Relaxed point defects in Y3SbW2O12 (P2)

Each is one defect in a periodic cell, named by the atoms that it adds and removes. Nearby atoms may have rearranged, and its site needn't be the most stable one. Unless it was free, the lattice is the bulk crystal's, which may come from another functional.

One W vacancy (O48Sb4W7Y12), relaxed in r2SCAN:
71
Lattice="7.6527 -5.3688 0.0108 7.6527 5.3688 0.0108 -18.2082 0 11.0504" pbc="T T T"
Y 7.668 -1.241 0.019
Y 3.761 -1.443 0.07
Y 11.409 -1.7 0.162
O 6.089 2.479 0.263
O 6.183 -3.046 0.417
O 9.618 -0.011 0.607
O 3.772 1.821 1.314
O 3.413 -3.175 1.532
W 9.449 1.529 1.649
O -0.526 -0.086 1.657
Sb 5.492 1.188 1.721
O 7.298 0.463 1.81
O 0.729 -2.365 1.858
O 8.024 -2.141 2.003
Sb -0.773 1.719 2.154
O 4.54 -0.619 2.294
O 4.192 4.44 2.306
O 1.819 -4.432 3.367
O 5.505 2.224 3.443
O -2.154 2.348 3.412
Y 0.481 -1.014 3.611
O 0.313 1.196 3.705
Y 0.655 4.395 3.793
O 2.704 -1.777 3.937
W -3.259 -1.437 3.986
O 2.592 3.288 4.039
W 4.503 -1.34 4.098
O -1.596 -0.642 4.213
O 6.179 -0.496 4.284
O -3.81 0.005 5.176
O 0.204 -2.505 5.348
O 3.966 0.069 5.267
Y -1.345 1.286 5.447
Y -5.329 1.754 5.549
O 0.135 2.956 5.515
Y -1.48 -4.014 5.578
Y 2.272 1.768 5.601
O -3.191 -2.571 5.739
O -3.128 2.862 5.683
O 0.759 0.039 5.862
O -6.927 0.129 5.974
O -1.475 -0.466 6.848
O -5.593 -1.915 7.025
W 0.209 -1.32 7.027
O -9.095 -0.414 7.13
O -5.667 3.449 7.119
W -7.403 -1.379 7.153
Y -3.563 -0.971 7.32
Y -3.562 4.345 7.425
O -8.526 2.488 7.646
O -4.79 0.941 7.745
O -0.714 2.206 7.72
O -4.828 -4.533 7.776
O -7.334 4.874 8.702
O -7.113 -1.006 8.876
O -3.68 -2.398 9.057
O -11.307 -2.341 9.168
Sb -8.507 1.226 9.236
O -2.652 0.476 9.253
O -10.575 0.432 9.435
Sb -8.437 -4.165 9.459
W -12.265 1.45 9.485
W -4.669 1.462 9.495
O -6.424 -3.512 9.619
O -6.313 2.196 9.651
O -4.92 -0.122 10.362
O -8.787 -2.579 10.503
O -8.879 2.535 10.666
O -12.661 -0.012 10.822
Y -10.511 4.164 10.941
O -16.096 -0.06 10.963
